Relaxed structures from a DFT study of interstitial H in amorphous In-Ga oxide (In:Ga = 2:1)

They can include metastable forms and reference structures, such as a clean host or a free molecule. Learned potentials proposed many of the starting structures, and made any amorphous part.

A periodic cell (Ga24HIn48O108, charge +1), relaxed in HSE06:
181
Lattice="13.109 0 0 0 13.109 0 0 0 13.109" pbc="T T T"
In 10.469 1.123 0.11
O 5.664 6.711 0.088
O 6.349 0.899 0.167
O 1.587 9.87 0.189
In 3.693 10.22 0.189
In 0.299 11.452 0.429
O 8.93 12.678 0.517
In 4.326 0.882 0.578
O 0.989 5.017 0.584
O 4.24 3.024 0.743
O 8.784 2.184 0.758
O 7.107 4.254 0.812
Ga 10.562 9.188 0.921
O 3.485 12.154 0.896
O 1.005 2.13 1.013
O 10.835 4.615 1.047
O 11.387 7.508 1.016
In 7.055 9.691 1.161
In 0.523 7.169 1.428
In 12.735 3.794 1.53
In 2.731 4.594 1.665
O 4.869 9.429 1.673
O 11.9 10.331 1.653
In 9.028 3.957 1.792
O 9.165 10.095 1.819
In 7.492 0.464 1.892
Ga 5.69 3.695 1.883
In 4.767 7.298 1.91
O 2.621 6.82 1.984
O 6.483 11.65 2.029
In 10.335 11.913 2.038
O 11.277 0.661 2.187
O 8.858 6.054 2.153
O 0.954 12.345 2.2
O 4.595 5.072 2.451
Ga 10.755 6.443 2.531
O 6.728 7.881 2.518
In 0.227 1.155 2.648
Ga 2.751 12.433 2.57
O 12.61 5.773 2.662
O 3.726 0.889 2.784
O 6.298 2.255 2.956
O 0.726 8.536 2.989
O 1.642 3.664 3.158
O 12.085 2.892 3.343
O 10.29 8.209 3.338
O 8.863 0.06 3.449
Ga 7.616 6.616 3.464
O 9.189 3.161 3.622
In 5.483 10.809 3.643
In 12.523 9.921 3.686
O 3.378 11.164 3.74
O 6.64 5.032 3.79
Ga 9.329 9.775 3.758
In 2.195 7.428 3.949
In 10.413 1.58 3.995
O 10.738 11.019 4.034
O 7.638 10.458 4.242
O 10.692 5.749 4.343
O 4.246 7.126 4.274
O 1.109 1.052 4.486
In 4.907 1.269 4.476
In 12.514 4.663 4.504
Ga 4.851 5.347 4.473
In 7.479 3.314 4.643
Ga 2.161 2.748 4.695
O 0.621 11.326 4.859
O 3.796 3.926 4.961
O 5.838 12.566 4.982
O 7.819 7.166 5.204
Ga 2.352 10.746 5.214
O 1.087 6.272 5.279
In 7.997 12.407 5.271
In 10.331 7.478 5.361
O 2.369 8.907 5.501
O 11.567 0.826 5.605
O 12.097 8.829 5.575
O 5.247 9.706 5.561
O 9.38 9.315 5.692
Ga 0.135 12.992 5.651
O 0.88 3.607 5.825
O 8.796 1.456 5.874
O 3.332 1.674 5.869
O 6.08 2.398 5.864
In 7.328 9.262 6.024
O 11.359 3.825 6.187
O 5.314 5.812 6.293
O 7.988 4.464 6.369
In 4.444 7.891 6.39
In 10.926 10.425 6.528
In 0.703 8.095 6.577
Ga 7.098 6.117 6.743
O 3.003 11.64 6.683
O 9.615 11.999 6.69
Ga 1.275 5.122 6.845
Ga 10.08 0.621 7.005
In 4.263 3.409 7.002
O 7.172 11.228 7.019
In 5.118 11.536 7
In 12.58 2.484 7.099
O 0.779 0.802 7.237
In 9.892 4.704 7.228
O 9.668 6.815 7.183
O 12.492 11.752 7.158
H 0.069 11.016 7.283
O 6.532 7.936 7.42
In 7.494 2.393 7.476
O 0.156 6.411 7.622
In 2.868 0.501 7.651
O 2.907 4.976 7.654
O 0.744 9.768 7.805
O 3.103 7.787 8.001
O 4.928 0.3 8.085
O 11.237 1.274 8.312
O 10.802 9.318 8.312
O 8.514 0.642 8.38
O 5.831 3.286 8.435
O 0.376 3.873 8.489
O 4.567 10.253 8.599
O 3.083 2.358 8.677
O 8.93 3.402 8.664
O 7.157 5.847 8.745
Ga 10.293 7.566 8.774
In 2.562 10.154 8.775
In 8.008 11.735 8.874
Ga 3.059 6.239 9.003
In 12.98 13.007 9.014
O 10.654 5.496 9.079
Ga 7.024 7.798 9.24
O 2.064 12.3 9.317
Ga 1.568 2.896 9.508
In 12.719 5.653 9.466
In 12.539 9.546 9.489
O 7.471 9.738 9.521
Ga 6.013 4.625 9.749
In 9.565 1.805 9.882
In 5.427 1.087 9.986
O 8.828 7.571 9.958
O 11.839 7.628 9.994
O 0.462 1.54 10.098
O 4.463 5.647 10.125
O 12.11 11.478 10.092
In 8.921 5.211 10.191
O 1.607 6.084 10.162
O 6.365 12.262 10.193
O 1.326 9.436 10.334
In 5.542 10.234 10.475
O 5.761 8.036 10.582
O 9.137 11.457 10.788
O 7.661 1.339 10.902
O 5.525 3.015 10.979
Ga 2.691 12.518 11.102
O 10.67 0.695 11.159
O 9.547 3.413 11.343
O 1.796 3.468 11.304
O 7.167 4.95 11.269
In 8.617 9.38 11.323
Ga 10.841 11.969 11.308
O 3.758 11.012 11.354
O 3.814 0.882 11.491
O 12.35 5.208 11.523
Ga 4.623 6.903 11.688
In 3.812 3.614 11.828
Ga 1.38 5.469 11.929
Ga 1.721 8.658 11.892
In 11.398 7.212 12.004
In 7.505 12.552 12.009
O 9.7 5.929 12.106
O 1.2 12.797 12.149
In 0.559 1.709 12.158
In 7.424 2.889 12.244
O 3.495 8.307 12.15
O 10.653 9.283 12.15
Ga 10.901 4.256 12.291
O 6.827 10.533 12.302
O 0.577 7.325 12.441
O 3.262 5.489 12.5
O 11.877 2.656 12.815
O 11.526 12.216 13.01
In 7.714 6.325 13.082
O 8.233 8.318 13.087

A periodic cell (Ga24HIn48O108, charge +1), relaxed in r2SCAN:
181
Lattice="13.109 0 0 0 13.109 0 0 0 13.109" pbc="T T T"
In 10.523 1.158 0.077
O 5.708 6.752 0.096
O 6.196 0.964 0.198
In 3.669 10.203 0.222
O 1.577 9.772 0.27
In 0.246 11.368 0.443
In 3.953 1.058 0.548
O 8.885 12.738 0.529
O 1.023 4.943 0.57
O 4.312 3.17 0.703
O 1.735 1.72 0.78
O 8.831 2.222 0.778
O 7.14 4.276 0.824
Ga 10.511 9.195 0.882
O 10.869 4.635 1.011
O 11.385 7.531 0.998
O 3.78 12.115 1.029
In 7.08 9.549 1.125
In 0.551 7.298 1.421
H 5.582 11.96 1.488
In 12.734 3.929 1.636
In 2.779 4.565 1.615
O 11.887 10.27 1.639
O 4.919 9.455 1.732
In 9.067 4.011 1.797
O 9.106 10.114 1.783
In 7.521 0.687 1.855
Ga 5.737 3.748 1.922
In 4.769 7.286 1.933
O 2.62 6.814 1.981
O 6.381 11.773 2.03
In 10.335 11.958 1.979
O 11.418 0.697 2.12
O 8.892 6.106 2.136
O 1.016 12.313 2.151
In 0.487 1.241 2.486
O 4.607 5.107 2.476
Ga 10.768 6.545 2.549
O 6.747 7.862 2.527
Ga 2.792 12.379 2.598
O 12.64 5.872 2.682
O 3.633 0.916 2.852
O 6.322 2.274 2.969
O 1.643 3.421 2.977
O 0.763 8.584 3.035
O 10.322 8.286 3.336
O 8.863 0.122 3.4
O 12.143 2.961 3.361
Ga 7.638 6.588 3.468
O 9.25 3.18 3.618
Ga 9.32 9.839 3.744
In 12.454 9.906 3.692
In 5.447 10.689 3.688
O 6.68 4.987 3.772
O 3.354 11.078 3.76
In 10.518 1.594 3.879
In 2.218 7.418 3.961
O 10.704 11.102 3.95
O 7.589 10.463 4.176
O 10.647 5.802 4.326
O 4.286 7.127 4.278
O 1.046 1.009 4.459
In 4.905 1.249 4.472
Ga 4.869 5.326 4.474
In 12.479 4.761 4.568
Ga 2.126 2.669 4.66
In 7.547 3.252 4.683
O 0.563 11.294 4.832
O 3.728 3.946 4.908
O 5.813 12.52 4.947
O 7.843 7.177 5.194
Ga 2.263 10.697 5.217
In 7.981 12.445 5.234
O 1.089 6.227 5.252
In 10.257 7.515 5.392
O 2.384 8.861 5.543
O 11.529 0.955 5.584
O 12.046 8.807 5.574
O 5.268 9.657 5.587
O 9.399 9.405 5.679
Ga 0.044 12.948 5.677
O 0.886 3.597 5.764
O 8.706 1.49 5.896
O 3.313 1.673 5.851
O 6.037 2.411 5.86
In 7.364 9.283 6.058
O 11.38 3.923 6.216
O 5.339 5.762 6.295
O 7.981 4.457 6.381
In 4.457 7.855 6.415
In 0.65 8.056 6.551
In 11.005 10.48 6.606
O 9.58 12.027 6.574
O 2.977 11.577 6.658
Ga 1.3 5.067 6.842
Ga 7.129 6.115 6.76
In 4.287 3.396 6.949
Ga 10.106 0.615 6.956
O 7.162 11.227 7.027
In 5.096 11.487 6.975
In 12.57 2.49 7.052
O 12.313 11.975 7.122
O 0.797 0.856 7.198
O 9.566 6.82 7.212
In 9.861 4.691 7.266
O 6.552 7.916 7.428
In 7.475 2.322 7.524
In 2.831 0.448 7.578
O 0.129 6.342 7.568
O 2.933 4.929 7.664
O 0.701 9.661 7.806
O 4.916 0.271 7.969
O 3.156 7.744 8.047
O 11.196 1.36 8.291
O 10.732 9.314 8.344
O 8.538 0.626 8.405
O 5.819 3.24 8.439
O 0.442 3.847 8.456
O 4.552 10.223 8.595
O 3.184 2.269 8.728
O 8.887 3.405 8.724
In 2.524 10.086 8.684
O 7.156 5.829 8.767
Ga 10.269 7.553 8.792
In 7.939 11.779 8.906
In 12.951 12.945 8.917
Ga 3.089 6.191 9.022
O 10.668 5.5 9.077
O 2.054 12.235 9.24
Ga 7.021 7.775 9.259
In 12.746 5.634 9.435
Ga 1.616 2.838 9.474
In 12.535 9.544 9.469
O 7.421 9.754 9.541
Ga 6.065 4.573 9.729
In 5.119 1.09 9.893
In 9.658 1.78 9.89
O 8.81 7.571 9.989
O 11.854 7.606 9.979
O 0.524 1.47 10.052
O 12.068 11.457 10.074
In 8.976 5.117 10.232
O 4.474 5.529 10.168
O 1.624 6.132 10.157
O 6.266 12.339 10.216
O 1.329 9.492 10.369
In 5.498 10.233 10.485
O 5.723 8.001 10.572
O 9.103 11.502 10.807
O 7.887 1.307 11.032
O 5.515 2.907 10.97
Ga 2.595 12.401 11.032
O 10.865 0.711 11.162
O 1.832 3.508 11.239
O 9.765 3.369 11.346
O 7.189 4.842 11.282
In 8.646 9.407 11.284
Ga 10.838 11.968 11.307
O 3.606 0.845 11.45
O 3.734 10.984 11.386
O 12.428 5.187 11.506
In 3.848 3.753 11.742
Ga 4.621 6.906 11.715
Ga 1.35 5.457 11.911
Ga 1.732 8.645 11.879
In 11.402 7.217 11.987
In 7.429 12.59 12.034
In 0.714 1.613 12.106
O 9.73 5.908 12.098
O 10.676 9.31 12.112
O 1.098 12.598 12.073
O 3.512 8.321 12.195
In 7.318 2.804 12.294
Ga 11.054 4.203 12.304
O 6.785 10.529 12.347
O 0.58 7.308 12.436
O 3.251 5.578 12.507
O 12.138 2.617 12.995
In 7.757 6.288 13.047
O 8.316 8.288 13.051
O 11.443 12.153 13.051

A periodic cell (Ga24HIn48O108, charge +1), relaxed in HSE06:
181
Lattice="13.109 0 0 0 13.109 0 0 0 13.109" pbc="T T T"
In 10.52 1.12 0.067
O 5.666 6.681 0.081
O 6.203 0.971 0.212
In 3.672 10.2 0.232
O 1.584 9.794 0.279
In 3.961 1.058 0.547
In 0.248 11.378 0.46
O 1.034 4.883 0.568
O 8.885 12.736 0.56
O 8.846 2.225 0.733
O 4.323 3.175 0.69
O 1.783 1.673 0.776
O 7.152 4.278 0.814
O 10.895 4.564 0.885
Ga 10.549 9.219 0.897
O 11.369 7.532 1.022
O 3.803 12.113 1.022
In 7.069 9.561 1.127
In 0.535 7.274 1.442
H 5.585 11.954 1.505
In 12.72 3.939 1.645
In 2.783 4.545 1.619
In 9.105 4.019 1.728
O 4.926 9.435 1.722
O 11.908 10.284 1.659
O 9.114 10.094 1.784
In 7.54 0.713 1.858
Ga 5.75 3.761 1.921
In 4.764 7.271 1.922
O 2.603 6.793 1.997
O 6.377 11.769 2.049
In 10.333 11.962 1.987
O 11.429 0.697 2.113
O 1.043 12.326 2.143
O 8.949 6.077 2.193
In 0.52 1.244 2.475
O 4.599 5.097 2.48
O 6.748 7.811 2.48
Ga 10.766 6.596 2.619
Ga 2.818 12.376 2.587
O 12.601 5.852 2.671
O 3.669 0.899 2.856
O 6.332 2.285 2.96
O 1.663 3.385 2.969
O 0.726 8.552 3.052
O 8.86 0.141 3.406
O 12.141 2.983 3.359
O 10.33 8.312 3.377
Ga 7.645 6.58 3.466
O 9.239 3.168 3.555
In 12.453 9.914 3.71
In 5.453 10.717 3.711
O 3.364 11.071 3.749
O 6.672 4.992 3.776
Ga 9.318 9.856 3.753
In 10.527 1.607 3.852
O 10.702 11.111 3.93
In 2.211 7.419 3.966
O 7.588 10.47 4.186
O 4.267 7.131 4.271
O 10.696 5.857 4.395
O 1.031 1.024 4.454
In 4.923 1.259 4.471
Ga 4.87 5.338 4.483
In 12.467 4.759 4.589
Ga 2.118 2.673 4.669
In 7.567 3.273 4.669
O 0.568 11.307 4.822
O 3.722 3.973 4.939
O 5.828 12.539 4.951
O 1.072 6.235 5.248
O 7.857 7.204 5.179
Ga 2.266 10.704 5.207
In 7.979 12.466 5.234
In 10.242 7.554 5.433
O 2.359 8.868 5.535
O 11.518 0.973 5.566
O 12.036 8.843 5.589
O 5.272 9.667 5.597
O 9.392 9.438 5.697
Ga 0.028 12.961 5.665
O 3.318 1.678 5.837
O 6.047 2.432 5.84
O 0.879 3.608 5.768
O 8.694 1.513 5.902
In 7.365 9.319 6.071
O 11.387 3.936 6.25
O 5.365 5.823 6.278
O 7.994 4.481 6.363
In 4.479 7.855 6.407
In 0.629 8.074 6.537
O 9.581 12.053 6.543
In 10.99 10.499 6.637
O 2.994 11.597 6.627
Ga 1.308 5.08 6.835
Ga 7.156 6.148 6.754
Ga 10.099 0.637 6.934
In 4.274 3.379 6.948
O 7.152 11.255 7.044
In 5.089 11.487 6.995
In 12.566 2.497 7.07
O 12.316 11.978 7.11
O 0.786 0.859 7.191
O 9.548 6.824 7.224
In 9.856 4.705 7.273
O 6.575 7.951 7.427
In 7.472 2.348 7.514
In 2.813 0.439 7.555
O 0.173 6.365 7.585
O 2.934 4.926 7.66
O 0.719 9.631 7.838
O 4.882 0.263 7.979
O 3.207 7.742 8.05
O 11.186 1.355 8.276
O 10.781 9.28 8.329
O 8.511 0.637 8.406
O 5.814 3.273 8.41
O 0.433 3.851 8.467
O 4.532 10.258 8.623
O 3.162 2.251 8.706
O 8.887 3.408 8.708
In 2.524 10.05 8.715
O 7.159 5.86 8.759
Ga 10.256 7.55 8.812
In 7.892 11.815 8.935
In 12.959 12.926 8.908
Ga 3.091 6.188 9.015
O 10.665 5.531 9.076
O 2.042 12.209 9.232
Ga 7.013 7.799 9.26
In 12.75 5.66 9.433
Ga 1.605 2.83 9.47
In 12.545 9.516 9.49
O 7.391 9.795 9.562
Ga 6.076 4.597 9.689
In 5.034 1.063 9.897
In 9.657 1.766 9.874
O 0.528 1.449 10.049
O 8.793 7.63 9.976
O 11.835 7.602 10.034
O 12.059 11.437 10.053
O 4.481 5.532 10.165
O 1.63 6.121 10.156
O 6.25 12.379 10.242
In 9.006 5.078 10.256
O 1.329 9.46 10.39
In 5.496 10.253 10.502
O 5.709 8.016 10.572
O 9.098 11.493 10.812
O 5.471 2.851 10.959
Ga 2.575 12.352 11.028
O 7.952 1.307 11.092
O 10.849 0.691 11.158
O 9.9 3.38 11.242
O 1.856 3.483 11.229
O 7.189 4.759 11.236
In 8.627 9.415 11.293
Ga 10.84 11.957 11.293
O 3.724 10.955 11.393
O 3.567 0.799 11.455
O 12.449 5.187 11.494
In 3.858 3.778 11.733
Ga 4.603 6.919 11.703
Ga 1.353 5.465 11.919
Ga 1.721 8.639 11.917
In 11.327 7.166 12.022
In 7.441 12.597 12.047
In 0.794 1.576 12.094
O 9.615 5.956 12.092
O 10.637 9.271 12.139
O 1.082 12.565 12.064
Ga 11.218 4.033 12.247
O 3.499 8.314 12.223
In 7.248 2.773 12.298
O 6.761 10.576 12.366
O 3.233 5.577 12.492
O 0.58 7.291 12.474
O 12.206 2.525 12.988
In 7.706 6.296 13.001
O 8.195 8.299 13.01
O 11.432 12.12 13.045

A periodic cell (Ga24HIn48O108, charge +1), relaxed in r2SCAN:
181
Lattice="13.109 0 0 0 13.109 0 0 0 13.109" pbc="T T T"
O 8.34 8.337 0.026
O 6.335 0.913 0.143
In 10.426 1.163 0.086
O 5.668 6.747 0.106
O 1.583 9.784 0.217
In 3.681 10.206 0.205
In 0.284 11.375 0.413
O 8.917 12.685 0.49
In 4.324 0.838 0.621
O 0.969 4.988 0.59
O 4.241 3.007 0.736
O 8.744 2.185 0.795
O 7.082 4.27 0.809
Ga 10.472 9.139 0.904
O 3.422 12.132 0.939
O 11.383 7.488 0.992
O 0.962 2.041 1.114
O 10.813 4.635 1.055
In 7.072 9.73 1.176
In 2.851 4.781 1.447
In 0.501 7.221 1.412
In 12.689 3.777 1.522
O 11.872 10.27 1.605
O 4.869 9.466 1.718
In 8.991 3.982 1.791
O 9.138 10.136 1.82
In 7.484 0.48 1.883
Ga 5.674 3.682 1.873
O 2.637 6.889 1.93
In 4.816 7.344 1.96
O 6.438 11.696 2.011
In 10.353 11.911 1.974
O 8.838 6.091 2.116
O 11.184 0.719 2.19
O 0.883 12.248 2.235
H 1.895 2.7 2.304
O 4.626 5.097 2.452
Ga 10.745 6.456 2.504
O 6.77 7.938 2.542
Ga 2.684 12.42 2.616
In 0.089 1.02 2.728
O 12.634 5.773 2.666
O 3.686 0.88 2.804
O 6.294 2.262 2.959
O 2.014 3.415 2.981
O 0.734 8.561 2.985
O 10.295 8.253 3.302
O 12.165 2.916 3.37
O 8.823 0.093 3.461
Ga 7.635 6.639 3.472
O 9.223 3.254 3.646
In 5.456 10.802 3.635
In 12.502 9.935 3.667
O 6.654 5.059 3.803
Ga 9.344 9.829 3.766
O 3.342 11.163 3.781
In 2.215 7.464 3.929
In 10.35 1.606 4.025
O 10.747 11.092 3.981
O 4.272 7.132 4.246
O 7.628 10.465 4.222
O 10.624 5.784 4.306
O 1.133 0.981 4.498
In 4.923 1.256 4.472
In 12.445 4.732 4.533
Ga 4.847 5.339 4.477
Ga 2.194 2.631 4.742
In 7.486 3.327 4.651
O 0.582 11.303 4.89
O 3.769 3.928 4.975
O 5.822 12.551 4.991
O 1.115 6.246 5.222
O 7.849 7.189 5.212
Ga 2.305 10.741 5.254
In 7.99 12.406 5.274
In 10.317 7.521 5.358
O 2.396 8.895 5.514
O 11.584 0.917 5.584
O 12.101 8.813 5.56
O 5.254 9.703 5.555
O 0.897 3.599 5.724
O 9.431 9.389 5.695
Ga 0.093 12.926 5.769
O 8.829 1.496 5.875
O 3.366 1.645 5.905
O 6.08 2.402 5.866
In 7.359 9.27 6.022
O 11.364 3.887 6.183
O 5.309 5.806 6.297
O 7.981 4.479 6.376
In 4.441 7.909 6.401
In 0.708 8.073 6.581
In 11.045 10.469 6.586
Ga 7.096 6.128 6.748
O 2.981 11.612 6.727
O 9.585 11.996 6.673
Ga 1.31 5.094 6.786
Ga 10.138 0.593 6.994
In 12.572 2.486 7.047
In 4.29 3.41 7.012
O 7.163 11.212 7.017
In 5.111 11.518 6.998
O 0.831 0.866 7.245
In 9.879 4.72 7.245
O 9.658 6.845 7.193
O 12.313 11.98 7.188
O 6.534 7.938 7.418
In 7.51 2.373 7.479
O 0.124 6.338 7.541
O 2.915 4.955 7.643
In 2.882 0.49 7.7
O 0.717 9.709 7.805
O 3.075 7.763 7.995
O 4.959 0.305 8.062
O 11.203 1.37 8.312
O 8.519 0.642 8.375
O 10.741 9.373 8.367
O 5.845 3.271 8.452
O 0.395 3.837 8.453
O 4.563 10.211 8.593
O 8.897 3.434 8.695
O 7.153 5.849 8.749
In 2.531 10.154 8.716
O 3.118 2.354 8.761
Ga 10.297 7.595 8.776
In 8.055 11.721 8.844
Ga 3.057 6.219 8.998
In 12.961 12.956 8.957
O 10.656 5.485 9.086
Ga 7.039 7.799 9.238
O 2.093 12.298 9.335
In 12.724 5.627 9.415
Ga 1.526 2.829 9.505
In 12.552 9.573 9.469
O 7.481 9.733 9.507
Ga 6.013 4.628 9.763
In 9.591 1.816 9.864
O 11.874 7.619 9.946
In 5.47 1.105 9.956
O 8.838 7.561 9.974
O 0.443 1.468 10.111
O 4.466 5.657 10.119
O 1.601 6.059 10.147
In 8.913 5.211 10.191
O 12.158 11.474 10.18
O 6.369 12.253 10.172
O 1.345 9.48 10.358
In 5.538 10.229 10.468
O 5.801 8.028 10.604
O 9.146 11.471 10.789
O 7.668 1.345 10.886
O 5.549 3.03 10.974
Ga 2.694 12.528 11.111
O 10.693 0.702 11.159
O 1.712 3.425 11.321
O 7.159 4.989 11.293
In 8.636 9.386 11.31
Ga 10.85 11.969 11.335
O 9.539 3.397 11.383
O 3.801 11.059 11.403
O 3.785 0.949 11.518
O 12.369 5.183 11.499
Ga 4.654 6.888 11.674
In 3.753 3.44 11.777
Ga 1.317 5.403 11.897
Ga 1.735 8.621 11.866
In 11.427 7.234 11.961
In 7.498 12.55 11.986
O 9.73 5.937 12.092
O 3.513 8.283 12.136
O 10.68 9.305 12.127
In 0.525 1.648 12.186
In 7.402 2.892 12.247
O 1.221 12.766 12.199
Ga 10.895 4.283 12.287
O 6.84 10.509 12.298
O 0.578 7.292 12.415
O 3.254 5.394 12.464
O 11.885 2.675 12.833
In 7.728 6.349 13.086
O 11.53 12.26 13.05

A periodic cell (Ga24HIn48O108, charge +1), relaxed in HSE06:
181
Lattice="13.109 0 0 0 13.109 0 0 0 13.109" pbc="T T T"
In 10.429 1.15 0.086
O 5.631 6.689 0.093
O 6.352 0.878 0.161
O 1.591 9.822 0.201
In 3.683 10.2 0.191
In 0.305 11.406 0.414
O 8.93 12.681 0.509
In 4.347 0.829 0.608
O 0.948 4.978 0.612
O 4.255 2.983 0.719
O 8.752 2.189 0.763
O 7.091 4.264 0.803
Ga 10.546 9.156 0.926
O 3.461 12.127 0.925
O 10.797 4.581 1.005
O 11.374 7.476 1.017
O 0.932 2.055 1.121
In 7.066 9.709 1.166
In 0.479 7.159 1.439
In 12.655 3.759 1.504
In 2.843 4.778 1.453
O 11.907 10.297 1.615
O 4.875 9.439 1.674
In 8.996 3.974 1.781
O 9.16 10.098 1.805
In 7.489 0.456 1.888
Ga 5.67 3.672 1.86
O 2.62 6.872 1.943
In 4.81 7.33 1.943
O 6.465 11.657 2.034
In 10.357 11.9 1.966
O 11.19 0.698 2.192
O 8.86 6.07 2.162
O 0.923 12.283 2.215
H 1.884 2.698 2.307
O 4.62 5.078 2.446
O 6.759 7.91 2.523
Ga 10.727 6.485 2.562
Ga 2.723 12.413 2.596
In 0.09 1.022 2.728
O 12.578 5.737 2.676
O 3.731 0.857 2.798
O 6.297 2.271 2.956
O 2.048 3.4 2.981
O 0.7 8.531 2.985
O 10.316 8.262 3.336
O 12.146 2.908 3.353
O 8.812 0.096 3.467
Ga 7.628 6.641 3.482
O 9.206 3.229 3.63
In 12.513 9.94 3.684
In 5.476 10.811 3.656
O 6.638 5.074 3.821
Ga 9.352 9.834 3.769
O 3.364 11.152 3.765
In 2.22 7.495 3.925
In 10.337 1.59 4.016
O 10.753 11.089 3.953
O 4.261 7.145 4.221
O 7.644 10.468 4.239
O 10.637 5.811 4.365
O 1.111 1.012 4.499
In 4.939 1.256 4.471
In 12.402 4.691 4.534
Ga 4.834 5.357 4.482
In 7.481 3.35 4.645
Ga 2.186 2.646 4.751
O 0.6 11.325 4.87
O 3.747 3.97 5.016
O 5.839 12.56 4.995
O 1.13 6.294 5.225
O 7.857 7.213 5.211
Ga 2.322 10.763 5.247
In 7.994 12.412 5.282
In 10.329 7.551 5.39
O 2.393 8.918 5.509
O 11.571 0.924 5.576
O 12.107 8.846 5.576
O 5.27 9.708 5.566
O 0.883 3.63 5.721
O 9.439 9.408 5.707
Ga 0.085 12.943 5.759
O 8.816 1.497 5.879
O 3.372 1.654 5.887
O 6.085 2.415 5.851
In 7.372 9.287 6.034
O 11.356 3.878 6.205
O 5.311 5.878 6.28
O 7.981 4.505 6.367
In 4.452 7.921 6.397
In 0.71 8.092 6.574
In 11.037 10.482 6.612
Ga 1.333 5.134 6.749
Ga 7.097 6.152 6.743
O 3.012 11.647 6.698
O 9.591 12.012 6.658
Ga 10.13 0.609 6.982
In 4.261 3.398 7.023
O 7.165 11.227 7.031
In 5.118 11.528 7.017
In 12.569 2.496 7.072
O 0.825 0.873 7.24
In 9.872 4.731 7.241
O 9.679 6.849 7.203
O 12.33 11.976 7.174
O 6.562 7.961 7.423
In 7.498 2.389 7.468
O 0.168 6.357 7.558
In 2.88 0.489 7.69
O 2.906 4.959 7.653
O 0.747 9.695 7.829
O 3.114 7.768 8.004
O 4.948 0.311 8.089
O 11.192 1.364 8.305
O 8.496 0.646 8.376
O 5.835 3.311 8.419
O 10.778 9.355 8.363
O 0.365 3.826 8.482
O 4.556 10.241 8.609
O 3.082 2.351 8.726
O 8.891 3.433 8.672
O 7.149 5.865 8.752
Ga 10.303 7.592 8.791
In 2.54 10.134 8.755
In 8.035 11.736 8.864
In 12.975 12.941 8.941
Ga 3.044 6.224 9.003
O 10.656 5.487 9.084
Ga 7.046 7.815 9.239
O 2.098 12.286 9.329
In 12.726 5.63 9.412
Ga 1.507 2.814 9.505
In 12.566 9.558 9.474
O 7.485 9.747 9.522
In 9.573 1.816 9.845
Ga 6.003 4.639 9.75
In 5.473 1.085 9.982
O 8.837 7.573 9.971
O 11.869 7.616 9.972
O 0.441 1.44 10.111
O 4.462 5.678 10.131
In 8.911 5.216 10.177
O 1.596 6.043 10.161
O 12.152 11.467 10.156
O 6.379 12.255 10.187
O 1.341 9.453 10.372
In 5.552 10.244 10.471
O 5.8 8.053 10.598
O 9.152 11.456 10.794
O 7.648 1.343 10.894
O 5.533 3.029 10.953
Ga 2.706 12.519 11.103
O 10.633 0.696 11.16
O 1.725 3.39 11.322
O 9.535 3.399 11.339
O 7.164 4.968 11.275
In 8.623 9.383 11.326
Ga 10.854 11.98 11.313
O 3.802 11.041 11.392
O 3.815 0.92 11.506
O 12.366 5.176 11.495
Ga 4.659 6.917 11.655
In 3.759 3.448 11.783
Ga 1.304 5.391 11.911
Ga 1.715 8.611 11.895
In 11.406 7.21 11.979
In 7.52 12.549 11.994
O 9.715 5.925 12.082
O 3.492 8.268 12.14
In 0.539 1.65 12.184
In 7.418 2.898 12.23
O 10.651 9.259 12.157
O 1.248 12.785 12.204
Ga 10.891 4.255 12.256
O 6.848 10.534 12.304
O 0.561 7.286 12.45
O 3.214 5.356 12.48
O 11.886 2.641 12.797
O 11.544 12.251 13.025
In 7.694 6.325 13.055
O 8.225 8.306 13.086
